Relaxed structures: amorphous SiO2/HfO2 with an oxide layer of 75% Zr and 25% Te

Each slab has the added oxide between SiO2 below and HfO2 above. Learned potentials melted, quenched and relaxed it. DFT then relaxed only its middle, for up to 12 steps.

A slab (Hf24O112Si24Te2Zr6), relaxed in r2SCAN:
168
Lattice="10.5 0 0 0 10.5 0 0 0 29" pbc="T T F"
O 3.533 9.895 5.013
O 1.272 0.677 5.102
O 3.287 2.171 5.069
O 3.229 7.18 5.362
O 9.991 2.781 5.456
Si 2.821 0.724 5.616
O 2.45 4.68 5.579
O 9.232 0.253 5.805
O 5.011 3.895 5.756
Si 0.002 1.269 5.863
O 7.404 2.807 5.912
Si 3.462 3.5 5.976
Si 3.416 8.642 6.043
Si 2.376 6.126 6.274
Si 8.826 3.444 6.383
O 0.836 6.633 6.436
O 8.62 5.064 6.482
Si 6.089 3.212 6.76
O 1.993 8.897 6.839
O 7.237 9.408 6.93
O 4.726 8.61 6.976
Si 8.752 9.887 7.104
O 3.221 0.674 7.222
O 6.768 6.92 7.176
O 9.786 8.64 7.277
O 0.48 1.343 7.422
Si 0.744 7.982 7.366
O 5.498 1.942 7.582
O 3.233 3.182 7.575
Si 7.53 5.58 7.598
Si 6.188 8.374 7.594
O 6.457 4.384 7.811
O 3.021 6.167 7.788
O 9.069 2.975 7.926
Si 3.953 1.817 8.124
O 8.807 0.345 8.424
Si 9.789 1.639 8.483
O 1.139 7.559 8.902
O 8.034 5.917 9.068
O 6.104 8.445 9.189
Si 2.446 6.631 9.251
O 4.091 1.625 9.709
O 10.353 1.861 9.964
O 10.052 4.907 10.091
O 3.606 7.413 10.073
O 2.059 5.401 10.231
Si 8.522 5.28 10.445
Te 5.947 9.718 10.572
O 7.78 3.949 10.967
O 7.702 9.469 10.964
Si 0.766 5.013 11.127
O 2.123 1.37 11.22
Si 3.634 1.877 11.273
Si 0.665 2.023 11.38
O 8.46 6.468 11.541
Si 4.254 7.149 11.555
O 3.812 3.415 11.715
O 5.043 5.726 11.663
O 0.918 3.563 11.805
O 5.318 8.403 11.773
O 7.547 1.491 12.007
O 9.949 8.678 12.136
O 0.415 6.135 12.248
O 4.511 0.941 12.289
Si 7.557 3.07 12.338
Zr 8.885 10.429 12.34
Si 9.639 7.145 12.434
O 10.374 1.189 12.473
Si 4.785 4.4 12.585
O 3.191 7.204 12.731
O 6.124 3.585 12.921
O 8.654 3.409 13.471
O 4.146 4.819 14.034
O 8.97 7.107 13.977
O 8.208 9.776 14.083
Te 4.336 0.557 14.288
O 2.573 0.37 14.374
Zr 2.907 6.535 14.599
O 1.082 7.018 14.74
Si 8.253 8.348 14.809
O 4.479 2.245 15.186
Zr 9.238 3.134 15.344
O 6.79 7.913 15.29
O 10.382 1.446 15.474
O 0.294 4.43 15.451
O 4.228 7.714 15.533
Zr 10.184 6.205 15.871
Zr 4.608 4.002 16.139
O 9.239 8.491 16.084
O 7.77 2.042 16.209
O 8.415 5.122 16.158
Si 5.613 7.271 16.194
O 2.996 5.206 16.317
Zr 10.441 10.238 16.33
O 5.82 5.668 16.387
O 1.53 9.066 16.416
O 0.548 6.455 17.718
O 5.806 7.819 17.721
O 6.181 3.51 17.758
O 0.958 0.397 18.043
O 3.658 3.462 18.003
Hf 7.586 5.131 17.991
O 8.94 10.461 17.961
O 6.368 0.062 18.06
O 3.526 0.199 18.134
Hf 7.511 1.801 18.132
O 1.12 3.521 18.159
O 8.824 3.506 18.172
O 8.417 7.057 18.217
Hf 2.321 9 18.187
Hf 2.213 5.29 18.31
O 3.212 7.155 18.253
Hf 7.499 8.898 18.485
Hf 2.256 1.886 18.584
O 6.004 5.495 19.391
O 0.74 8.724 19.423
Hf 10.049 6.96 19.547
Hf 4.975 0.125 19.602
Hf 4.999 3.646 19.575
Hf 4.792 7.178 19.574
Hf 10.151 0.121 19.663
O 6.067 1.921 19.741
Hf 10.195 3.594 19.663
O 0.824 5.368 19.916
O 6.11 8.822 19.948
O 8.798 1.718 19.984
O 3.537 5.274 19.993
O 8.771 5.269 20.003
O 3.573 8.934 20.047
O 0.864 1.83 20.053
O 3.576 1.902 20.096
O 8.805 8.893 20.078
O 4.691 0.093 21.712
O 9.942 0.083 21.726
O 4.692 3.59 21.712
O 9.944 3.585 21.729
O 4.693 7.092 21.709
O 9.944 7.087 21.729
O 2.164 0.087 21.907
O 7.416 0.096 21.919
O 2.166 3.59 21.91
O 7.418 3.593 21.917
O 2.163 7.09 21.906
O 7.42 7.095 21.918
Hf 3.283 1.84 22.193
Hf 8.534 1.843 22.213
Hf 3.282 5.342 22.193
Hf 8.535 5.343 22.213
Hf 3.282 8.84 22.191
Hf 8.534 8.846 22.212
Hf 0.702 0.086 23.306
Hf 5.943 0.095 23.301
Hf 0.703 3.587 23.308
Hf 5.944 3.594 23.3
Hf 0.702 7.088 23.308
Hf 5.944 7.095 23.297
O 1.853 1.836 23.725
O 4.653 1.847 23.669
O 7.094 1.846 23.735
O 9.911 1.837 23.681
O 1.85 5.341 23.725
O 4.651 5.347 23.667
O 7.091 5.345 23.73
O 9.907 5.335 23.686
O 1.851 8.835 23.725
O 4.652 8.844 23.665
O 7.091 8.846 23.731
O 9.907 8.843 23.685

A slab (Hf24O112Si24Te2Zr6), relaxed in r2SCAN:
168
Lattice="10.5 0 0 0 10.5 0 0 0 29" pbc="T T F"
O 6.418 1.572 5.093
O 6.151 4.342 5.119
O 4.098 6.416 5.094
O 1.29 6.825 5.139
O 9.166 7.465 5.239
O 8.534 3.008 5.266
O 7.341 9.453 5.4
O 0.769 2.7 5.665
Si 6.956 3.012 5.663
O 10.021 4.987 5.728
Si 5.498 5.743 5.727
O 6.619 6.899 5.67
O 4.811 10.078 5.658
Si 2.75 7.057 5.833
Si 6.309 0.128 5.853
Si 10.364 6.546 5.869
Si 7.791 7.989 5.953
O 2.642 0.963 6.123
Si 9.867 3.431 6.074
O 2.774 8.665 6.064
Si 3.431 10.082 6.487
Si 2.055 2.389 6.621
O 3.116 3.634 6.642
O 5.06 5.32 7.233
O 2.64 6.227 7.227
O 6.863 2.955 7.296
O 6.517 0.387 7.438
O 10.346 6.828 7.48
O 9.66 3.035 7.649
Si 3.524 4.917 7.586
O 8.091 8.083 7.561
O 3.594 10.123 8.094
O 1.585 2.335 8.18
Si 6.589 1.735 8.323
Si 9.029 7.041 8.4
O 8.13 5.674 8.574
O 5.076 1.801 8.911
Si 0.213 2.876 8.863
O 3.336 4.557 9.132
Si 4.203 0.496 9.406
O 7.668 1.496 9.47
O 0.257 4.303 9.637
O 5.863 4.843 9.579
O 9.454 7.543 9.844
O 10.263 1.763 9.923
Si 7.389 5.168 9.943
Si 4.446 4.776 10.309
O 1.12 8.858 10.276
O 5.157 10.025 10.302
Si 8.904 1.101 10.443
O 3.14 1.23 10.436
Te 2.54 7.432 10.43
O 9.113 10.001 10.393
Si 10.087 8.742 10.719
O 7.838 3.909 10.846
O 7.406 6.442 10.966
O 4.071 6.137 11.053
Si 0.779 4.604 11.153
O 1.315 6.152 11.157
O 4.464 3.462 11.287
O 1.892 3.46 11.388
Si 3.154 2.467 11.507
O 8.468 1.529 11.924
O 2.964 8.312 12.009
Zr 6.152 9.951 12.072
O 10.177 4.479 12.339
O 10.004 8.438 12.313
O 5.853 7.785 12.449
Zr 7.187 2.943 12.512
Si 6.86 6.523 12.463
O 5.915 1.365 12.623
O 3.226 1.997 13.035
O 6.282 5.089 12.983
O 7.787 9.464 13.075
O 8.17 6.854 13.47
Si 8.908 8.399 13.488
O 3.244 5.983 13.648
Hf 4.104 7.878 13.567
O 4.79 9.838 13.59
O 0.265 6.601 14.025
Zr 9.529 5.076 14.122
O 8.206 3.278 14.236
Hf 4.487 1.221 14.322
Hf 4.731 4.913 14.553
O 5.591 3.031 14.66
O 5.371 6.739 14.927
O 9.368 8.671 15.017
O 2.849 8.251 15.093
Zr 1.801 6.332 15.157
O 3.05 0.642 15.504
O 0.473 4.574 15.509
O 3.159 4.834 15.875
O 8.252 0.319 16.061
O 5.74 0.81 16.09
O 8.42 4.986 16.101
O 6.562 8.701 16.095
O 0.466 10.423 16.139
Zr 7.251 3.308 16.161
Si 9.522 9.793 16.183
Hf 2.289 9.653 16.447
Si 6.815 10.192 16.543
O 5.769 4.73 16.584
O 1.105 7.455 16.725
Zr 6.083 6.912 16.926
Hf 10.186 4.497 17.309
O 3.901 2.684 17.636
O 9.045 2.94 17.63
Hf 3.866 4.638 17.728
O 4.374 6.653 17.67
O 9.278 9.164 17.728
O 3.916 9.92 17.735
Hf 4.944 1.18 18.131
O 6.648 2.36 18.056
O 1.643 4.588 18.164
O 9.588 6.15 18.204
O 6.707 10.235 18.208
Hf 0.308 7.836 18.457
O 1.537 9.428 18.575
O 7.102 7.481 18.702
O 6.927 4.524 19.438
Hf 8.079 2.801 19.46
Hf 8.103 9.505 19.46
Hf 8.113 6.03 19.648
O 1.614 6.856 19.598
Hf 3.267 9.456 19.629
O 3.689 4.661 19.842
O 8.793 0.831 19.921
O 4.308 0.704 20.006
O 9.421 4.294 20.043
Te 1.838 5.07 20.101
O 9.348 7.953 20.091
O 4.246 7.957 20.171
O 2.828 2.612 21.719
O 8.078 2.612 21.722
O 2.828 6.114 21.719
O 8.078 6.113 21.721
O 2.829 9.612 21.719
O 8.079 9.611 21.721
O 0.106 2.609 21.921
O 5.357 2.611 21.917
O 0.106 6.109 21.919
O 5.357 6.11 21.916
O 0.107 9.61 21.918
O 5.356 9.612 21.916
Hf 4.246 0.863 22.203
Hf 9.495 0.857 22.206
Hf 4.245 4.362 22.202
Hf 9.494 4.359 22.207
Hf 4.244 7.861 22.201
Hf 9.494 7.859 22.206
Hf 1.582 2.609 23.306
Hf 6.831 2.61 23.307
Hf 1.582 6.108 23.306
Hf 6.831 6.11 23.306
Hf 1.583 9.608 23.305
Hf 6.83 9.611 23.305
O 0.437 0.858 23.732
O 2.879 0.861 23.675
O 5.686 0.862 23.728
O 8.127 0.86 23.679
O 0.436 4.359 23.734
O 2.877 4.361 23.674
O 5.686 4.362 23.73
O 8.127 4.362 23.68
O 0.438 7.859 23.731
O 2.878 7.861 23.677
O 5.686 7.862 23.728
O 8.127 7.861 23.681

A slab (Hf24O112Si24Te2Zr6), relaxed in r2SCAN:
168
Lattice="10.5 0 0 0 10.5 0 0 0 29" pbc="T T F"
O 2.559 4.74 5.099
O 4.433 6.752 5.112
O 5.259 4.156 5.168
O 10.474 4.151 5.436
Si 4.066 5.213 5.546
O 2.59 8.597 5.545
O 5.133 9.379 5.608
O 5.955 1.586 5.653
O 7.864 3.404 5.846
O 10.284 9.016 5.823
Si 6.244 3.152 6.033
Si 4.122 8.143 5.951
Si 1.242 4.993 6.05
O 0.971 6.608 6.082
O 7.634 10.082 6.109
Si 6.064 0.06 6.267
Si 1.165 8.214 6.253
Si 9.262 3.897 6.51
Si 8.955 9.348 6.749
O 3.843 5.244 7.145
O 9.126 5.378 7.152
O 8.441 7.936 7.323
O 4.256 7.725 7.55
O 5.896 3.523 7.579
O 1.379 4.453 7.602
O 9.848 2.943 7.725
O 5.434 0.229 7.766
O 1.408 8.662 7.786
O 6.817 6.023 7.926
Si 8.358 6.497 8.002
O 9.446 10.3 7.963
Si 3.867 6.323 8.339
Si 6.134 4.733 8.64
Si 0.545 3.571 8.699
Si 4.572 0.169 9.138
Si 2.158 8.547 9.187
O 3.853 1.603 9.287
O 1.317 2.297 9.271
O 4.83 5.481 9.313
O 9.335 6.761 9.29
O 2.659 6.977 9.266
O 3.389 9.553 9.279
Si 9.869 9.625 9.413
O 10.373 4.436 9.895
O 6.975 4.289 9.955
O 0.8 9.175 9.977
Si 2.604 2.046 10.254
O 8.713 9.421 10.424
O 5.579 10.355 10.354
Si 10.024 5.888 10.533
O 3.006 3.575 10.704
O 6.468 2.126 11.137
O 0.906 6.425 11.166
O 2.256 0.911 11.31
Si 6.605 3.692 11.447
O 6.375 7.134 11.463
O 8.902 6.152 11.639
Si 5.853 0.758 11.684
O 5.2 4.298 12.04
Zr 8.127 8.077 11.964
Si 3.554 4.225 12.082
O 3.327 5.903 12.234
O 2.273 8.338 12.295
Si 1.867 6.794 12.434
O 4.567 0.972 12.608
O 7.769 3.805 12.551
O 6.927 10.425 12.605
Zr 2.957 10.203 12.907
Zr 5.325 6.886 13.043
O 4.749 8.955 13.066
O 2.807 3.464 13.245
O 9.443 8.293 13.393
O 6.95 8.202 13.678
O 10.029 3.492 13.847
O 1.285 6.209 13.816
Si 6.103 9.58 13.776
Te 8.699 4.874 13.858
O 1.628 0.777 14.009
O 6.524 5.716 14.081
Zr 1.27 2.755 14.425
Si 9.286 8.589 15.014
O 3.165 9.538 14.964
O 5.871 10.202 15.233
O 8.564 10.029 15.256
O 7.944 4.399 15.532
O 5.114 7.41 15.507
O 0.314 8.742 15.543
O 2.04 4.074 15.693
Te 2.018 5.939 15.745
O 8.344 7.478 15.765
Zr 1.51 10.278 15.962
Hf 6.712 6.33 16.075
O 0.805 1.747 16.199
O 0.211 5.98 16.245
Hf 4.354 9.061 16.514
Hf 7.456 0.364 16.678
O 8.684 1.98 16.67
O 6.242 2.013 17.241
O 5.835 4.84 17.258
O 2.867 7.832 17.267
O 3.124 0.006 17.394
Hf 7.667 3.581 17.39
O 8.132 5.739 17.765
O 5.835 9.959 17.78
O 0.699 10.299 17.849
Hf 10.335 1.689 17.977
O 2.051 5.414 17.957
O 8.759 0.028 18.206
Zr 10.231 5.601 18.17
O 6.231 7.308 18.231
O 9.617 3.687 18.263
O 9.405 7.478 18.687
O 1.553 2.517 18.862
Si 7.775 7.087 18.9
Hf 5.57 1.908 19.122
Hf 2.482 7.253 19.124
O 4.25 3.524 19.333
O 6.86 3.464 19.31
Hf 5.651 5.118 19.264
Hf 2.269 10.379 19.3
Hf 2.357 4.119 19.56
O 1.114 8.617 19.611
O 3.815 8.749 19.553
Hf 9.665 9.395 19.565
Hf 5.807 9.3 19.674
O 7.67 8.534 19.834
O 0.826 5.828 19.922
O 0.327 0.624 20.035
O 6.872 0.649 19.956
O 4.032 0.797 19.973
O 3.87 5.971 19.962
O 7.351 6.01 20.067
O 2.2 4.674 21.642
O 5.701 4.675 21.643
O 9.202 4.674 21.641
O 2.201 9.923 21.644
O 5.7 9.924 21.644
O 9.203 9.924 21.644
O 2.201 1.949 21.836
O 5.701 1.95 21.838
O 9.198 1.95 21.836
O 2.2 7.201 21.834
O 5.701 7.201 21.837
O 9.2 7.2 21.836
Hf 0.449 0.835 22.126
Hf 3.95 0.834 22.127
Hf 7.45 0.835 22.127
Hf 0.45 6.085 22.125
Hf 3.95 6.086 22.125
Hf 7.45 6.086 22.125
Hf 2.201 3.42 23.225
Hf 5.701 3.421 23.226
Hf 9.2 3.421 23.226
Hf 2.201 8.67 23.226
Hf 5.701 8.671 23.227
Hf 9.202 8.67 23.227
O 0.45 2.273 23.649
O 0.449 4.715 23.599
O 3.949 4.715 23.599
O 7.452 4.714 23.599
O 0.451 9.965 23.601
O 3.95 9.964 23.602
O 7.45 9.963 23.601
O 3.951 2.274 23.652
O 7.45 2.273 23.654
O 0.451 7.522 23.65
O 3.95 7.523 23.651
O 7.451 7.522 23.653

A slab (Hf24O112Si24Te2Zr6), relaxed in r2SCAN:
168
Lattice="10.5 0 0 0 10.5 0 0 0 29" pbc="T T F"
O 8.712 0.802 5.103
O 0.924 1.578 5.217
O 3.571 0.845 5.27
O 9.361 3.34 5.345
O 3.072 6.178 5.258
O 2.744 3.464 5.358
O 8.337 8.736 5.544
O 6.132 10.405 5.501
Si 9.87 1.815 5.682
O 0.664 5.128 5.666
O 4.128 8.732 5.728
Si 2.43 1.911 5.787
O 8.807 6.131 5.754
Si 7.721 10.218 5.846
Si 2.249 4.91 5.907
Si 4.583 10.281 6.027
Si 9.651 4.77 6.088
Si 3.612 7.319 6.315
Si 8.448 7.494 6.584
O 4.711 6.505 7.193
O 9.931 1.533 7.286
O 7.008 7.413 7.278
O 2.352 7.602 7.324
O 2.51 1.845 7.414
O 2.392 4.998 7.532
O 7.852 10.403 7.459
O 4.439 0.126 7.63
O 9.295 4.494 7.661
O 9.434 7.773 7.862
O 7.606 2.42 7.955
O 6.715 4.896 8.043
Si 8.604 1.15 8.14
Si 6.062 6.389 8.053
Si 3.667 1.329 8.432
Si 7.96 3.932 8.413
Si 2.115 6.365 8.363
O 4.771 2.489 8.808
O 0.633 6.372 9.033
Si 9.954 7.476 9.353
O 3.173 6.43 9.557
O 5.734 6.897 9.594
O 9.06 0.908 9.684
O 3.247 0.604 9.816
O 8.336 4.146 9.942
O 8.528 7.339 10.118
Si 4.495 3.098 10.323
O 5.014 4.611 10.258
O 0.242 8.579 10.266
Si 4.482 6.105 10.385
O 5.058 9.249 10.737
O 2.907 3.134 10.756
Zr 6.929 8.342 10.863
O 0.302 3.809 11.023
Si 3.734 10.125 11.042
Si 8.76 0.821 11.325
Si 9.181 3.8 11.26
O 5.448 2.314 11.376
O 2.472 9.227 11.415
O 7.647 10.118 11.351
Si 1.138 8.375 11.615
O 8.519 2.397 11.741
Si 1.709 3.501 11.821
O 1.599 6.838 11.797
O 4.212 6.474 11.907
O 8.866 4.969 12.328
O 6.944 6.963 12.281
O 3.952 0.519 12.4
O 9.757 0.435 12.527
Si 2.786 6.244 12.708
Si 5.04 1.65 12.813
O 2.357 4.682 12.758
O 1.291 2.415 12.921
O 0.388 8.648 13.001
Si 7.909 5.991 13.136
O 6.203 0.864 13.651
O 4.49 2.841 13.753
Te 6.125 9.395 13.996
O 6.977 4.966 14.09
O 3.092 6.856 14.147
O 8.776 6.858 14.146
Zr 10.29 10.007 14.23
O 1.59 0.232 14.673
Zr 0.898 2.583 14.87
O 7.814 9.592 14.867
O 4.502 9.475 15.079
O 6.156 7.679 15.27
Te 7.879 4.052 15.5
Zr 4.275 3.352 15.658
O 0.44 4.343 15.735
Hf 4.098 7.312 15.795
O 10.132 1.518 15.938
O 2.536 2.331 15.915
Hf 8.245 7.731 15.875
O 10.015 8.741 15.852
Hf 3.09 0.167 16.042
O 4.855 1.441 16.23
O 4.133 5.305 16.212
O 6.287 3.814 16.447
O 8.424 5.548 16.494
O 2.527 8.445 16.512
O 1.622 0.207 17.476
Hf 10.498 5.002 17.556
Hf 0.759 8.724 17.59
O 4.92 7.087 17.78
O 7.618 7.939 17.787
O 4.098 3.307 17.907
O 9.389 3.319 17.914
O 10.183 6.967 17.927
Hf 0.034 1.485 18.043
O 4.131 10.266 17.968
O 9.705 10.222 18.119
Hf 5.319 1.56 18.208
Zr 5.281 5.092 18.257
O 6.729 0.124 18.449
O 1.538 4.386 18.538
Zr 5.638 8.774 18.657
O 6.521 2.931 18.971
O 7.079 5.427 19.149
O 1.589 8.833 19.353
O 1.568 1.711 19.456
Hf 8.439 7.016 19.474
Hf 2.859 3.353 19.566
Hf 8.226 3.601 19.592
Hf 8.324 10.173 19.621
Hf 2.777 10.318 19.572
O 4.182 1.617 19.944
O 9.191 1.639 19.872
O 4.235 4.934 19.919
O 9.498 5.214 19.919
O 6.998 8.562 20.08
O 9.528 8.62 20.082
O 4.277 8.917 20.076
O 3.035 3.403 21.669
O 8.29 3.421 21.668
O 3.041 6.892 21.675
O 8.293 6.921 21.667
O 3.034 10.415 21.678
O 8.287 10.41 21.676
O 0.312 3.414 21.87
O 5.564 3.412 21.856
O 0.32 6.915 21.867
O 5.566 6.909 21.858
O 0.313 10.412 21.883
O 5.559 10.413 21.872
Hf 4.443 1.664 22.159
Hf 9.7 1.664 22.161
Hf 4.444 5.159 22.153
Hf 9.7 5.167 22.154
Hf 4.452 8.658 22.156
Hf 9.7 8.662 22.166
Hf 7.028 3.416 23.249
Hf 7.034 6.912 23.249
Hf 1.784 3.41 23.258
Hf 1.783 6.906 23.26
Hf 1.785 10.41 23.266
Hf 7.031 10.414 23.257
O 3.074 1.663 23.635
O 8.32 1.67 23.623
O 3.074 5.15 23.629
O 8.32 5.171 23.62
O 3.075 8.654 23.623
O 8.323 8.663 23.632
O 0.633 1.665 23.691
O 5.881 1.669 23.682
O 0.63 5.165 23.687
O 5.879 5.163 23.678
O 0.635 8.656 23.696
O 5.884 8.66 23.68

A slab (Hf24O112Si24Te2Zr6), relaxed in r2SCAN:
168
Lattice="10.5 0 0 0 10.5 0 0 0 29" pbc="T T F"
O 4.519 5.859 5.02
O 4.384 8.617 5.122
O 6.736 7.377 5.159
O 4.951 3.143 5.355
O 8.844 5.83 5.497
Si 5.155 7.275 5.543
O 5.227 0.574 5.557
O 8.979 3.137 5.696
O 2.621 10.382 5.809
O 0.638 4.596 5.954
Si 4.517 4.554 6.011
Si 4.161 9.939 6.028
Si 8.043 7.101 6.094
O 8.569 0.456 6.203
Si 9.541 4.578 6.213
O 9.036 8.365 6.156
O 1.422 2.11 6.264
Si 5.426 1.963 6.372
Si 8.461 1.982 6.718
O 3.075 4.313 6.705
Si 1.598 0.597 6.845
Si 1.624 3.633 6.818
O 6.899 2.22 6.937
Si 9.264 9.726 6.992
O 0.322 10.137 7.037
O 5.689 4.797 7.118
O 5.017 7.252 7.17
O 7.51 6.721 7.592
O 4.508 1.939 7.726
O 4.37 9.854 7.668
O 9.303 4.631 7.847
Si 6.006 6.187 7.89
O 9.339 2.092 8.1
O 2.257 0.732 8.323
O 1.1 3.578 8.371
Si 3.866 0.668 8.509
O 8.564 9.489 8.46
Si 10.008 3.449 8.732
O 6 6.302 9.503
O 4.21 0.443 10.045
Si 8.516 9.444 10.061
O 9.656 3.331 10.301
O 8.267 7.883 10.392
O 8.25 5.386 10.5
Si 7.226 6.62 10.545
O 9.859 10.111 10.751
O 7.264 10.21 10.768
Si 8.815 4.197 11.41
Si 3.488 0.224 11.473
O 2.211 9.688 11.46
O 2.586 4.508 11.788
O 3.087 1.737 11.911
O 6.599 6.809 12
O 1.275 7.145 12.06
O 7.546 3.541 12.165
Si 7.145 0.121 12.337
Si 10.123 0.119 12.29
O 6.211 1.404 12.44
Si 3.249 3.231 12.5
O 9.953 4.658 12.467
O 4.452 9.961 12.479
Si 1.671 8.615 12.581
O 0.5 1.408 12.759
O 4.815 3.561 12.751
O 8.656 0.461 12.877
Zr 1.175 5.38 12.947
Si 6.302 2.914 13.011
O 0.289 9.354 13.081
O 6.75 9.433 13.374
Zr 7.524 7.428 13.641
O 2.14 3.213 13.804
O 2.707 8.354 13.848
Si 1.171 1.915 14.165
O 8.114 5.728 14.279
Zr 4.74 9.207 14.273
O 6.505 2.915 14.592
O 5.841 7.452 14.758
O 9.231 7.909 14.823
O 2.054 0.794 14.91
O 0.959 6.03 14.904
O 4.941 0.505 15.078
O 0.057 2.387 15.235
Te 9.488 9.638 15.686
Te 5.784 5.682 15.84
O 3.893 6.204 15.771
Zr 2.311 7.375 15.784
O 8.695 3.986 16.026
Zr 9.228 5.922 15.999
O 8.187 1.388 16.105
O 3.706 9.013 16.14
Zr 6.166 1.737 16.179
O 7.671 9.299 16.233
Si 9.286 2.543 16.261
O 0.679 8.654 16.282
O 4.232 2.606 16.374
Hf 3.3 0.77 16.458
O 7.395 6.484 16.735
O 5.128 0.222 17.663
O 10.154 5.115 17.745
O 5.375 5.189 17.665
O 9.617 10.033 17.746
O 9.857 2.304 17.807
O 2.412 7.486 17.949
O 2.418 2.119 18.015
O 9.464 7.496 18
O 2.366 10.092 18.004
O 6.084 2.538 18.114
O 2.495 4.707 18.055
Hf 7.729 8.604 18.134
O 5.853 7.875 18.214
Hf 4.2 3.524 18.288
Hf 0.683 8.79 18.406
Hf 4.128 8.883 18.378
Hf 0.839 3.653 18.487
O 7.557 10.282 19.24
Hf 9.345 1.016 19.476
Hf 5.945 1.07 19.531
O 7.696 5.074 19.513
Hf 9.418 6.047 19.546
Hf 6.031 6.132 19.519
Hf 2.525 6.104 19.599
Hf 2.386 0.858 19.663
O 4.302 4.986 19.843
O 0.579 10.265 19.807
O 4.155 10.225 19.895
O 0.668 2.267 20.026
O 4.152 2.284 19.966
O 0.731 4.943 20.002
O 0.741 7.496 19.977
O 4.057 7.536 19.983
O 7.753 7.543 19.986
O 7.762 2.108 20.09
O 2.45 1.112 21.689
O 5.942 1.11 21.69
O 9.437 1.11 21.691
O 2.446 6.368 21.664
O 5.939 6.364 21.668
O 9.438 6.365 21.665
O 2.446 3.639 21.874
O 5.942 3.636 21.884
O 9.442 3.636 21.88
O 2.449 8.895 21.862
O 5.951 8.893 21.865
O 9.446 8.894 21.863
Hf 0.697 7.779 22.142
Hf 4.198 7.776 22.144
Hf 7.697 7.775 22.146
Hf 0.695 2.524 22.172
Hf 4.193 2.521 22.176
Hf 7.691 2.522 22.177
Hf 2.445 5.117 23.253
Hf 5.942 5.117 23.26
Hf 9.444 5.116 23.255
Hf 2.449 10.355 23.266
Hf 5.949 10.354 23.269
Hf 9.447 10.354 23.268
O 0.696 1.15 23.641
O 0.693 6.408 23.614
O 4.191 6.408 23.621
O 7.691 6.409 23.623
O 4.196 1.149 23.651
O 7.691 1.151 23.652
O 0.696 3.969 23.689
O 4.19 3.966 23.696
O 7.694 3.969 23.695
O 0.698 9.206 23.68
O 4.2 9.205 23.68
O 7.7 9.206 23.686
